Relaxed point defects in InGa15N16 (I-43m)

Each is one defect in a periodic cell, named by the atoms that it adds and removes. Nearby atoms may have rearranged, and its site needn't be the most stable one. Unless it was free, the lattice is the bulk crystal's, which may come from another functional.

One N vacancy (Ga60In4N63, charge +1), loosely relaxed in r2SCAN:
127
Lattice="-9.0568 -9.0568 0 -9.0568 0 -9.0568 0 -9.0568 -9.0568" pbc="T T T"
In -17.954 -17.955 -17.957
N -14.731 -14.731 -16.983
N -12.458 -12.458 -16.98
N -10.231 -10.231 -16.909
N -12.373 -14.814 -14.815
N -14.814 -12.375 -14.814
N -14.73 -16.984 -14.731
N -16.983 -14.73 -14.731
N -10.199 -12.469 -14.71
N -12.469 -10.2 -14.71
N -7.95 -10.184 -14.72
N -10.184 -7.951 -14.72
In -13.587 -13.589 -13.592
Ga -11.303 -11.303 -13.584
Ga -6.805 -11.312 -13.582
Ga -9.062 -9.063 -13.573
Ga -11.312 -6.806 -13.582
Ga -6.824 -6.824 -13.575
N -12.457 -16.98 -12.459
N -10.199 -14.708 -12.471
N -16.979 -12.457 -12.459
N -7.926 -12.469 -12.47
N -14.707 -10.2 -12.471
N -10.18 -10.181 -12.451
N -5.647 -10.196 -12.467
N -12.469 -7.926 -12.47
N -10.195 -5.647 -12.468
N -14.811 -14.811 -12.377
N -12.369 -12.37 -12.372
N -7.943 -7.943 -12.45
Ga -11.313 -18.11 -11.315
Ga -11.303 -13.583 -11.305
Ga -6.806 -13.581 -11.313
Ga -18.109 -11.313 -11.315
Ga -13.582 -11.304 -11.306
Ga -9.054 -11.344 -11.345
Ga -4.512 -11.294 -11.295
Ga -11.343 -9.054 -11.345
Ga -6.771 -9.066 -11.342
Ga -13.58 -6.807 -11.313
Ga -9.065 -6.771 -11.341
Ga -4.54 -6.82 -11.301
Ga -11.294 -4.513 -11.295
Ga -6.82 -4.54 -11.302
N -7.839 -10.281 -10.282
N -10.28 -7.839 -10.281
N -10.231 -16.906 -10.232
N -12.469 -14.708 -10.202
N -7.949 -14.719 -10.185
N -14.708 -12.469 -10.202
N -5.648 -12.466 -10.197
N -10.181 -12.45 -10.183
N -16.905 -10.231 -10.232
N -12.449 -10.181 -10.183
N -3.386 -10.17 -10.172
N -14.718 -7.95 -10.185
N -5.67 -7.939 -10.178
N -7.939 -5.67 -10.178
N -12.466 -5.649 -10.197
N -10.17 -3.387 -10.172
Ga -9.063 -13.571 -9.065
Ga -11.343 -11.344 -9.055
Ga -6.772 -11.34 -9.067
Ga -13.571 -9.063 -9.064
In -9.057 -9.057 -9.061
Ga -4.533 -9.057 -9.059
Ga -11.339 -6.772 -9.067
Ga -6.772 -6.772 -9.051
Ga -2.297 -6.78 -9.074
Ga -9.057 -4.533 -9.059
Ga -4.533 -4.534 -9.061
Ga -6.78 -2.298 -9.074
N -10.184 -14.717 -7.951
N -14.717 -10.185 -7.951
N -12.468 -12.469 -7.928
N -7.943 -12.448 -7.944
N -5.67 -10.176 -7.942
N -12.448 -7.943 -7.944
N -3.394 -7.938 -7.94
N -10.176 -5.67 -7.941
N -5.648 -5.648 -7.921
N -7.938 -3.395 -7.94
N -10.279 -10.278 -7.842
N -7.839 -7.839 -7.839
Ga -11.312 -13.579 -6.809
Ga -6.825 -13.573 -6.826
Ga -13.578 -11.312 -6.809
Ga -9.065 -11.339 -6.774
Ga -4.541 -11.299 -6.822
Ga -11.339 -9.065 -6.773
Ga -2.299 -9.073 -6.783
Ga -6.772 -9.05 -6.774
Ga -13.573 -6.825 -6.826
Ga -9.05 -6.773 -6.773
Ga -4.526 -6.817 -6.819
Ga -11.299 -4.541 -6.822
Ga -6.816 -4.527 -6.818
Ga -9.072 -2.299 -6.783
Ga -0.089 -6.727 -6.729
Ga -6.726 -0.09 -6.73
N -3.308 -5.749 -5.752
N -5.749 -3.309 -5.751
N -7.94 -10.177 -5.672
N -10.177 -7.939 -5.671
N -10.195 -12.465 -5.65
N -12.465 -10.196 -5.649
N -5.648 -7.919 -5.65
N -7.919 -5.648 -5.65
Ga -11.293 -11.294 -4.514
Ga -6.82 -11.299 -4.542
Ga -9.057 -9.057 -4.535
Ga -4.534 -9.06 -4.537
Ga -11.299 -6.821 -4.541
Ga -6.817 -6.817 -4.528
Ga -9.059 -4.535 -4.536
In -4.525 -4.526 -4.53
Ga -0.01 -4.518 -4.52
Ga -4.517 -0.012 -4.52
N -10.17 -10.17 -3.388
N -7.938 -7.938 -3.396
N -5.748 -5.748 -3.312
N -3.307 -3.308 -3.308
Ga -6.78 -9.073 -2.3
Ga -9.073 -6.781 -2.299
Ga -6.735 -6.736 -0.083
Ga -4.519 -4.52 -0.013
Ga -2.257 -2.257 0.001

One N vacancy (Ga60In4N63, charge -1), loosely relaxed in r2SCAN:
127
Lattice="-9.0568 -9.0568 0 -9.0568 0 -9.0568 0 -9.0568 -9.0568" pbc="T T T"
Ga -11.321 -11.317 -18.105
In -18.049 -17.838 -17.846
N -14.689 -14.707 -16.961
N -12.46 -12.462 -16.975
N -10.267 -10.264 -16.891
Ga -11.359 -9.071 -15.821
N -17.042 -14.782 -14.784
N -12.337 -14.801 -14.803
N -14.833 -12.389 -14.814
N -7.89 -10.098 -14.804
N -14.682 -16.965 -14.703
N -10.167 -12.456 -14.71
N -12.489 -10.214 -14.699
N -10.259 -7.951 -14.657
In -13.59 -13.595 -13.6
Ga -11.292 -11.303 -13.59
Ga -6.812 -11.264 -13.623
Ga -13.6 -9.067 -13.577
Ga -9.05 -9.046 -13.618
Ga -11.332 -6.803 -13.566
Ga -6.842 -6.828 -13.618
N -12.461 -16.974 -12.464
N -10.168 -14.706 -12.459
N -17.001 -12.459 -12.461
N -7.898 -12.468 -12.467
N -14.725 -10.212 -12.463
N -10.152 -10.187 -12.468
N -5.647 -10.191 -12.467
N -12.478 -7.933 -12.462
N -7.942 -7.94 -12.453
N -10.202 -5.642 -12.459
N -14.832 -14.81 -12.394
N -12.363 -12.377 -12.38
Ga -9.039 -11.349 -11.352
Ga -11.328 -9.061 -11.367
Ga -9.064 -6.771 -11.352
Ga -11.325 -18.102 -11.322
Ga -11.294 -13.587 -11.306
Ga -6.814 -13.624 -11.264
Ga -18.106 -11.293 -11.293
Ga -13.578 -11.308 -11.309
Ga -4.528 -11.296 -11.293
Ga -15.842 -9.071 -11.323
Ga -6.774 -9.06 -11.35
Ga -13.581 -6.815 -11.308
Ga -4.55 -6.813 -11.318
Ga -11.293 -4.508 -11.293
Ga -6.828 -4.535 -11.314
N -10.278 -16.888 -10.273
N -7.832 -10.278 -10.279
N -10.275 -7.84 -10.285
N -12.492 -14.697 -10.218
N -14.726 -12.461 -10.216
N -10.154 -12.463 -10.192
N -5.649 -12.47 -10.187
N -16.951 -10.18 -10.181
N -12.412 -10.201 -10.204
N -3.396 -10.173 -10.173
N -14.657 -7.978 -10.227
N -5.672 -7.937 -10.181
N -7.94 -5.669 -10.18
N -12.461 -5.643 -10.196
N -10.173 -3.384 -10.168
N -7.894 -14.804 -10.097
Ga -11.36 -15.817 -9.077
Ga -13.6 -13.574 -9.071
Ga -9.055 -13.614 -9.05
Ga -11.329 -11.365 -9.062
Ga -15.838 -11.322 -9.071
Ga -6.775 -11.348 -9.06
Ga -13.546 -9.085 -9.083
In -9.057 -9.06 -9.063
Ga -4.532 -9.054 -9.057
Ga -11.337 -6.77 -9.07
Ga -6.771 -6.768 -9.054
Ga -13.583 -4.53 -9.057
Ga -9.052 -4.524 -9.059
Ga -15.734 -6.954 -8.944
N -10.271 -14.642 -7.959
N -14.644 -10.237 -7.978
N -12.478 -12.461 -7.936
N -7.944 -12.452 -7.942
N -5.672 -10.178 -7.938
N -12.431 -7.945 -7.946
N -3.404 -7.936 -7.938
N -10.168 -5.667 -7.942
N -5.649 -5.644 -7.923
N -7.932 -3.392 -7.944
N -10.274 -10.284 -7.843
N -7.837 -7.839 -7.84
Ga -15.72 -8.952 -6.959
Ga -0.162 -6.862 -6.886
Ga -11.336 -13.561 -6.806
Ga -6.845 -13.614 -6.827
Ga -9.067 -11.351 -6.772
Ga -13.576 -11.313 -6.814
Ga -4.55 -11.312 -6.816
Ga -11.338 -9.07 -6.771
Ga -6.772 -9.052 -6.77
Ga -13.554 -6.815 -6.812
Ga -9.047 -6.771 -6.771
Ga -4.524 -6.81 -6.813
Ga -11.28 -4.524 -6.818
Ga -6.813 -4.517 -6.82
Ga -9.041 -2.259 -6.789
N -7.942 -10.178 -5.67
N -10.17 -7.941 -5.668
N -7.911 -5.65 -5.65
N -3.332 -5.733 -5.732
N -5.752 -3.304 -5.749
N -10.203 -12.46 -5.641
N -12.458 -10.199 -5.641
N -5.65 -7.922 -5.646
Ga -0.013 -4.55 -4.551
Ga -11.292 -11.295 -4.506
Ga -6.829 -11.311 -4.536
Ga -13.581 -9.058 -4.528
Ga -9.054 -9.058 -4.524
Ga -11.282 -6.817 -4.524
Ga -6.814 -6.82 -4.518
Ga -9.041 -4.527 -4.529
In -4.55 -4.514 -4.513
N -10.174 -10.169 -3.384
N -7.933 -7.943 -3.393
N -5.752 -5.751 -3.302
N -3.313 -3.303 -3.3
Ga -9.047 -6.788 -2.261

One Ga vacancy (Ga59In4N64, charge -3), loosely relaxed in r2SCAN:
127
Lattice="-9.0568 -9.0568 0 -9.0568 0 -9.0568 0 -9.0568 -9.0568" pbc="T T T"
In -17.995 -17.994 -18.106
Ga -13.622 -13.621 -18.082
Ga -11.319 -11.317 -18.105
N -12.437 -12.436 -16.99
N -14.623 -14.622 -16.884
N -10.244 -10.242 -16.926
N -16.905 -16.905 -16.791
Ga -15.843 -18.077 -15.836
Ga -18.078 -15.843 -15.837
Ga -9.06 -11.316 -15.838
Ga -11.317 -9.058 -15.838
N -12.346 -14.82 -14.807
N -14.82 -12.345 -14.807
N -14.689 -16.982 -14.682
N -16.983 -14.689 -14.683
N -10.191 -12.458 -14.717
N -12.46 -10.19 -14.717
N -7.936 -10.194 -14.698
N -10.195 -7.934 -14.698
In -13.591 -13.591 -13.632
Ga -9.059 -13.579 -13.58
Ga -11.3 -11.298 -13.584
Ga -6.819 -11.304 -13.585
Ga -13.58 -9.058 -13.58
Ga -9.062 -9.06 -13.593
Ga -4.53 -9.055 -13.584
Ga -11.305 -6.818 -13.585
Ga -6.816 -6.815 -13.597
Ga -9.055 -4.529 -13.585
N -12.463 -16.981 -12.463
N -10.218 -14.703 -12.496
N -16.982 -12.462 -12.463
N -7.916 -12.457 -12.479
N -14.704 -10.217 -12.496
N -5.641 -10.198 -12.46
N -12.459 -7.915 -12.478
N -10.199 -5.64 -12.46
N -14.802 -14.801 -12.368
N -12.376 -12.375 -12.382
N -10.179 -10.178 -12.443
N -7.939 -7.938 -12.443
Ga -11.331 -18.101 -11.334
Ga -9.04 -15.794 -11.332
Ga -11.291 -13.577 -11.308
Ga -6.845 -13.641 -11.254
Ga -9.055 -11.364 -11.342
Ga -18.102 -11.33 -11.334
Ga -13.579 -11.29 -11.308
Ga -4.528 -11.31 -11.286
Ga -11.366 -9.054 -11.342
Ga -6.773 -9.071 -11.347
Ga -15.795 -9.039 -11.332
Ga -13.643 -6.843 -11.253
Ga -9.072 -6.773 -11.347
Ga -4.53 -6.812 -11.306
Ga -11.311 -4.527 -11.285
Ga -6.813 -4.529 -11.306
N -10.278 -16.892 -10.287
N -8.036 -14.655 -10.262
N -16.893 -10.277 -10.287
N -7.837 -10.281 -10.275
N -14.655 -8.035 -10.261
N -10.283 -7.837 -10.275
N -12.468 -14.704 -10.195
N -14.706 -12.467 -10.195
N -5.644 -12.468 -10.198
N -10.199 -12.436 -10.172
N -12.437 -10.198 -10.171
N -3.39 -10.171 -10.181
N -5.668 -7.937 -10.178
N -7.939 -5.666 -10.178
N -12.469 -5.642 -10.197
N -10.173 -3.388 -10.181
Ga -11.322 -15.826 -9.066
Ga -13.583 -13.582 -9.059
Ga -9.03 -13.628 -9.083
Ga -6.774 -11.371 -9.062
Ga -15.827 -11.321 -9.065
Ga -11.348 -11.347 -9.052
In -9.07 -9.069 -9.062
Ga -4.525 -9.06 -9.057
Ga -13.629 -9.03 -9.082
Ga -11.373 -6.774 -9.062
Ga -6.773 -6.771 -9.051
Ga -9.061 -4.524 -9.057
N -10.186 -14.72 -7.927
N -12.472 -12.471 -7.91
N -7.951 -12.448 -7.936
N -14.721 -10.185 -7.926
N -5.67 -10.174 -7.945
N -12.45 -7.95 -7.935
N -3.392 -7.936 -7.943
N -10.176 -5.669 -7.945
N -5.649 -5.648 -7.919
N -7.937 -3.391 -7.942
N -10.281 -10.28 -7.828
N -7.843 -7.841 -7.841
Ga -6.797 -13.627 -6.859
Ga -13.628 -6.796 -6.858
Ga -11.295 -13.599 -6.817
Ga -9.06 -11.357 -6.777
Ga -13.6 -11.294 -6.816
Ga -4.534 -11.31 -6.822
Ga -11.358 -9.06 -6.777
Ga -6.771 -9.057 -6.769
Ga -9.059 -6.77 -6.77
Ga -4.517 -6.818 -6.813
Ga -11.312 -4.532 -6.822
Ga -6.819 -4.516 -6.812
N -7.948 -10.176 -5.672
N -10.177 -7.947 -5.672
N -5.65 -7.919 -5.652
N -3.313 -5.744 -5.745
N -7.921 -5.648 -5.652
N -5.745 -3.313 -5.744
N -10.201 -12.465 -5.642
N -12.466 -10.2 -5.641
Ga -11.3 -11.299 -4.519
Ga -6.814 -11.3 -4.542
Ga -9.055 -9.054 -4.527
Ga -11.301 -6.814 -4.542
Ga -6.818 -6.816 -4.505
In -4.535 -4.535 -4.514
N -10.178 -10.177 -3.392
N -7.947 -7.946 -3.405
N -5.747 -5.745 -3.314
N -3.308 -3.307 -3.306

One Ga vacancy (Ga59In4N64, charge -2, atomic moments summing to 0.7 μB), loosely relaxed in r2SCAN:
127
Lattice="-9.0568 -9.0568 0 -9.0568 0 -9.0568 0 -9.0568 -9.0568" pbc="T T T"
N -12.462 -12.461 -16.988
N -10.238 -10.237 -16.935
N -16.901 -16.9 -16.763
N -14.613 -14.613 -16.833
Ga -15.818 -18.097 -15.822
Ga -18.099 -15.818 -15.822
Ga -9.057 -11.32 -15.846
N -12.36 -14.814 -14.812
N -14.814 -12.36 -14.812
N -14.692 -16.988 -14.672
N -16.99 -14.691 -14.672
N -10.194 -12.456 -14.726
N -12.458 -10.192 -14.726
N -7.936 -10.187 -14.711
N -10.189 -7.934 -14.711
In -13.587 -13.587 -13.607
Ga -9.06 -13.579 -13.588
Ga -11.297 -11.296 -13.589
Ga -6.819 -11.306 -13.589
Ga -13.581 -9.058 -13.588
Ga -9.061 -9.059 -13.594
Ga -4.523 -9.063 -13.571
Ga -11.307 -6.818 -13.589
Ga -6.818 -6.817 -13.582
N -12.461 -16.98 -12.46
N -10.219 -14.7 -12.5
N -16.981 -12.46 -12.459
N -7.921 -12.456 -12.485
N -14.701 -10.218 -12.5
N -10.178 -10.176 -12.45
N -5.645 -10.201 -12.46
N -12.457 -7.919 -12.485
N -10.202 -5.643 -12.46
N -14.803 -14.801 -12.366
N -12.37 -12.369 -12.381
N -7.942 -7.941 -12.444
Ga -11.329 -18.101 -11.33
Ga -9.036 -15.789 -11.336
Ga -11.289 -13.575 -11.307
Ga -6.851 -13.641 -11.269
Ga -9.056 -11.362 -11.347
Ga -18.102 -11.327 -11.331
Ga -13.577 -11.288 -11.307
Ga -4.53 -11.311 -11.288
Ga -11.363 -9.054 -11.346
Ga -6.774 -9.071 -11.345
Ga -15.79 -9.034 -11.335
Ga -13.642 -6.849 -11.269
Ga -9.072 -6.773 -11.345
Ga -4.53 -6.812 -11.301
Ga -11.312 -4.529 -11.288
Ga -6.813 -4.528 -11.3
N -10.272 -16.887 -10.285
N -16.887 -10.271 -10.285
N -7.84 -10.282 -10.278
N -10.283 -7.839 -10.277
N -12.466 -14.702 -10.197
N -8.023 -14.66 -10.249
N -14.703 -12.464 -10.196
N -5.654 -12.472 -10.198
N -10.196 -12.434 -10.174
N -12.435 -10.195 -10.174
N -3.393 -10.175 -10.179
N -14.66 -8.021 -10.248
N -5.669 -7.938 -10.179
N -12.472 -5.653 -10.198
N -7.939 -5.667 -10.179
N -10.176 -3.391 -10.179
Ga -11.326 -15.824 -9.067
Ga -13.582 -13.581 -9.06
Ga -9.035 -13.621 -9.09
Ga -6.779 -11.363 -9.064
Ga -15.825 -11.324 -9.067
Ga -11.349 -11.348 -9.055
Ga -2.269 -11.324 -9.055
In -9.068 -9.068 -9.063
Ga -4.528 -9.058 -9.059
Ga -13.622 -9.035 -9.089
Ga -11.363 -6.778 -9.064
Ga -6.772 -6.771 -9.051
Ga -9.059 -4.527 -9.059
N -10.183 -14.718 -7.928
N -12.47 -12.469 -7.911
N -7.953 -12.447 -7.935
N -14.718 -10.181 -7.928
N -5.673 -10.175 -7.945
N -12.448 -7.953 -7.935
N -3.392 -7.934 -7.946
N -10.177 -5.672 -7.945
N -5.648 -5.647 -7.922
N -7.935 -3.391 -7.945
N -10.282 -10.281 -7.832
N -7.843 -7.842 -7.844
Ga -11.297 -13.595 -6.818
Ga -6.846 -13.595 -6.819
Ga -9.068 -11.351 -6.774
Ga -13.596 -11.296 -6.817
Ga -4.538 -11.302 -6.823
Ga -11.352 -9.068 -6.774
Ga -6.774 -9.054 -6.771
Ga -2.265 -9.055 -6.789
Ga -13.595 -6.845 -6.819
Ga -9.056 -6.773 -6.771
Ga -4.519 -6.816 -6.815
Ga -11.303 -4.537 -6.823
Ga -6.817 -4.518 -6.815
N -7.946 -10.179 -5.672
N -10.179 -7.946 -5.673
N -5.649 -7.92 -5.655
N -3.312 -5.744 -5.748
N -7.922 -5.648 -5.655
N -5.745 -3.311 -5.747
N -10.202 -12.466 -5.64
N -12.466 -10.201 -5.64
Ga -11.3 -11.299 -4.514
Ga -6.818 -11.299 -4.54
Ga -9.054 -9.053 -4.526
Ga -11.3 -6.817 -4.54
Ga -6.817 -6.816 -4.511
In -4.537 -4.537 -4.517
Ga -0.007 -4.522 -4.515
N -10.177 -10.175 -3.389
N -7.945 -7.944 -3.405
N -5.747 -5.746 -3.318
N -3.31 -3.309 -3.305
In -8.932 -8.931 -0.01
Ga -4.563 -4.562 -0.014

One In vacancy (Ga60In3N64, charge -3), loosely relaxed in r2SCAN:
127
Lattice="-9.0568 -9.0568 0 -9.0568 0 -9.0568 0 -9.0568 -9.0568" pbc="T T T"
Ga -15.889 -15.89 -18.09
Ga -11.281 -11.282 -18.091
N -14.701 -14.702 -16.987
N -12.469 -12.47 -16.987
N -16.897 -16.899 -16.902
N -10.271 -10.272 -16.905
Ga -15.89 -18.089 -15.893
Ga -18.088 -15.892 -15.894
Ga -9.083 -11.28 -15.894
Ga -11.278 -9.083 -15.894
N -12.361 -14.809 -14.809
N -14.808 -12.362 -14.808
N -14.702 -16.986 -14.703
N -16.986 -14.703 -14.703
N -10.185 -12.469 -14.704
N -12.468 -10.185 -14.704
N -7.933 -10.181 -14.718
N -10.18 -7.934 -14.718
In -13.584 -13.586 -13.588
Ga -11.297 -11.297 -13.599
Ga -6.821 -11.293 -13.605
Ga -9.057 -9.058 -13.608
Ga -11.292 -6.823 -13.605
Ga -6.816 -6.817 -13.598
N -12.467 -16.988 -12.469
N -10.183 -14.704 -12.469
N -16.987 -12.468 -12.469
N -7.913 -12.467 -12.468
N -14.703 -10.183 -12.468
N -5.648 -10.201 -12.468
N -12.466 -7.914 -12.468
N -10.2 -5.649 -12.468
N -14.806 -14.806 -12.363
N -12.364 -12.365 -12.364
N -10.174 -10.175 -12.447
N -7.94 -7.94 -12.448
Ga -6.765 -9.062 -11.35
Ga -9.062 -6.766 -11.35
Ga -11.279 -18.091 -11.282
Ga -9.081 -15.892 -11.282
Ga -11.297 -13.599 -11.298
Ga -6.821 -13.603 -11.295
Ga -18.09 -11.279 -11.281
Ga -13.599 -11.297 -11.298
Ga -9.052 -11.349 -11.35
Ga -4.511 -11.294 -11.295
Ga -15.893 -9.081 -11.28
Ga -11.349 -9.052 -11.35
Ga -13.603 -6.822 -11.295
Ga -4.515 -6.818 -11.298
Ga -11.293 -4.512 -11.295
Ga -6.817 -4.515 -11.298
N -10.267 -16.905 -10.273
N -16.903 -10.269 -10.272
N -7.836 -10.278 -10.279
N -10.278 -7.837 -10.278
N -12.466 -14.705 -10.185
N -7.932 -14.717 -10.183
N -14.704 -12.467 -10.185
N -5.648 -12.467 -10.202
N -10.174 -12.447 -10.176
N -12.447 -10.175 -10.176
N -3.398 -10.182 -10.183
N -14.716 -7.933 -10.182
N -5.667 -7.94 -10.176
N -7.939 -5.668 -10.176
N -12.466 -5.649 -10.203
N -10.181 -3.399 -10.182
Ga -11.276 -15.895 -9.084
Ga -13.585 -13.586 -9.062
Ga -9.056 -13.607 -9.059
Ga -15.894 -11.278 -9.084
Ga -11.348 -11.349 -9.054
Ga -6.766 -11.349 -9.063
Ga -13.606 -9.057 -9.059
In -9.057 -9.058 -9.061
Ga -4.508 -9.059 -9.06
Ga -11.348 -6.766 -9.064
Ga -6.766 -6.767 -9.054
Ga -9.058 -4.509 -9.06
N -10.179 -14.717 -7.936
N -12.466 -12.467 -7.915
N -7.939 -12.447 -7.941
N -14.716 -10.18 -7.936
N -5.667 -10.175 -7.941
N -12.446 -7.94 -7.941
N -3.398 -7.936 -7.936
N -10.174 -5.668 -7.941
N -5.648 -5.649 -7.916
N -7.935 -3.398 -7.936
N -10.276 -10.276 -7.839
N -7.838 -7.839 -7.839
Ga -11.291 -13.604 -6.824
Ga -6.817 -13.597 -6.818
Ga -13.603 -11.292 -6.824
Ga -9.062 -11.348 -6.768
Ga -4.516 -11.297 -6.819
Ga -11.348 -9.062 -6.768
Ga -6.766 -9.053 -6.768
Ga -13.597 -6.818 -6.819
Ga -9.052 -6.767 -6.768
Ga -4.51 -6.823 -6.824
Ga -11.296 -4.517 -6.819
Ga -6.822 -4.511 -6.824
N -10.2 -12.466 -5.65
N -12.465 -10.201 -5.65
N -7.939 -10.175 -5.669
N -10.175 -7.94 -5.669
N -5.648 -7.914 -5.65
N -3.309 -5.748 -5.749
N -7.913 -5.649 -5.65
N -5.747 -3.311 -5.749
Ga -9.054 -13.586 -4.53
Ga -11.292 -11.293 -4.513
Ga -6.817 -11.297 -4.516
Ga -13.585 -9.055 -4.531
Ga -9.057 -9.058 -4.511
Ga -4.529 -9.06 -4.531
Ga -11.296 -6.818 -4.517
Ga -6.822 -6.822 -4.513
Ga -9.059 -4.53 -4.531
In -4.528 -4.529 -4.536
N -10.18 -10.181 -3.4
N -7.934 -7.934 -3.4
N -5.744 -5.745 -3.315
N -3.312 -3.314 -3.314
Ga -4.528 -4.529 0

One In vacancy (Ga60In3N64, charge -2, atomic moments summing to 0.7 μB), loosely relaxed in r2SCAN:
127
Lattice="-9.0568 -9.0568 0 -9.0568 0 -9.0568 0 -9.0568 -9.0568" pbc="T T T"
N -14.707 -14.708 -16.986
N -12.462 -12.463 -16.987
N -16.876 -16.877 -16.874
N -10.287 -10.285 -16.883
N -12.362 -14.808 -14.809
N -14.807 -12.363 -14.808
N -14.706 -16.984 -14.708
N -16.983 -14.707 -14.709
N -10.186 -12.463 -14.711
N -12.463 -10.187 -14.711
N -7.934 -10.18 -14.718
N -10.179 -7.935 -14.718
In -13.585 -13.586 -13.587
Ga -11.297 -11.297 -13.593
Ga -6.818 -11.297 -13.601
Ga -9.057 -9.058 -13.601
Ga -11.296 -6.819 -13.601
Ga -6.817 -6.818 -13.592
N -12.466 -16.987 -12.468
N -10.184 -14.707 -12.467
N -16.986 -12.467 -12.468
N -7.915 -12.467 -12.468
N -14.704 -10.185 -12.468
N -5.648 -10.2 -12.468
N -12.466 -7.915 -12.468
N -10.199 -5.649 -12.468
N -14.807 -14.807 -12.365
N -12.364 -12.365 -12.365
N -10.174 -10.175 -12.448
N -7.939 -7.94 -12.448
Ga -11.286 -18.098 -11.291
Ga -9.074 -15.887 -11.29
Ga -11.297 -13.596 -11.298
Ga -6.82 -13.601 -11.297
Ga -18.093 -11.284 -11.288
Ga -13.596 -11.298 -11.299
Ga -9.052 -11.349 -11.349
Ga -4.514 -11.295 -11.297
Ga -15.886 -9.079 -11.289
Ga -11.348 -9.052 -11.349
Ga -6.766 -9.063 -11.349
Ga -13.6 -6.821 -11.297
Ga -9.063 -6.767 -11.349
Ga -4.519 -6.818 -11.298
Ga -11.294 -4.514 -11.297
Ga -6.817 -4.519 -11.298
N -10.275 -16.898 -10.272
N -16.901 -10.269 -10.268
N -7.836 -10.279 -10.28
N -10.278 -7.837 -10.28
N -12.465 -14.706 -10.188
N -7.935 -14.719 -10.182
N -14.704 -12.467 -10.187
N -5.648 -12.467 -10.201
N -10.175 -12.448 -10.177
N -12.446 -10.176 -10.177
N -3.397 -10.179 -10.183
N -14.717 -7.937 -10.183
N -5.668 -7.939 -10.177
N -7.939 -5.668 -10.177
N -12.466 -5.649 -10.201
N -10.178 -3.397 -10.183
Ga -11.291 -15.881 -9.079
Ga -13.586 -13.586 -9.061
Ga -9.058 -13.601 -9.061
Ga -15.882 -11.289 -9.082
Ga -11.348 -11.348 -9.054
Ga -6.768 -11.347 -9.065
Ga -13.599 -9.059 -9.061
In -9.057 -9.058 -9.061
Ga -4.515 -9.057 -9.061
Ga -15.875 -6.82 -9.056
Ga -11.346 -6.768 -9.065
Ga -6.767 -6.767 -9.054
Ga -9.056 -4.515 -9.061
N -10.18 -14.718 -7.938
N -12.466 -12.468 -7.916
N -7.94 -12.447 -7.942
N -14.716 -10.181 -7.938
N -5.668 -10.175 -7.942
N -12.446 -7.941 -7.942
N -3.398 -7.934 -7.938
N -10.174 -5.669 -7.942
N -5.648 -5.648 -7.917
N -7.933 -3.398 -7.938
N -10.277 -10.277 -7.839
N -7.838 -7.838 -7.84
Ga -9.053 -15.871 -6.818
Ga -11.294 -13.6 -6.823
Ga -6.818 -13.59 -6.819
Ga -13.599 -11.295 -6.823
Ga -9.063 -11.347 -6.768
Ga -4.524 -11.296 -6.82
Ga -15.869 -9.054 -6.819
Ga -11.346 -9.064 -6.769
Ga -6.768 -9.052 -6.769
Ga -2.242 -9.062 -6.821
Ga -13.589 -6.819 -6.819
Ga -9.051 -6.769 -6.769
Ga -4.515 -6.82 -6.822
Ga -11.295 -4.524 -6.821
Ga -6.819 -4.515 -6.823
Ga -9.06 -2.241 -6.823
N -10.2 -12.467 -5.65
N -12.466 -10.201 -5.65
N -7.939 -10.176 -5.669
N -10.175 -7.94 -5.669
N -5.648 -7.915 -5.65
N -3.309 -5.748 -5.75
N -7.914 -5.649 -5.65
N -5.747 -3.31 -5.749
Ga -11.293 -11.294 -4.514
Ga -6.818 -11.296 -4.52
Ga -9.057 -9.058 -4.515
Ga -4.529 -9.058 -4.531
Ga -11.295 -6.819 -4.521
Ga -6.821 -6.822 -4.515
Ga -9.057 -4.53 -4.532
In -4.529 -4.53 -4.533
Ga -0.001 -4.528 -4.531
Ga -4.527 -0.002 -4.53
N -10.179 -10.18 -3.398
N -7.934 -7.936 -3.398
N -5.746 -5.746 -3.312
N -3.312 -3.313 -3.313
Ga -4.528 -4.529 -0.005
Ga -2.235 -2.236 0
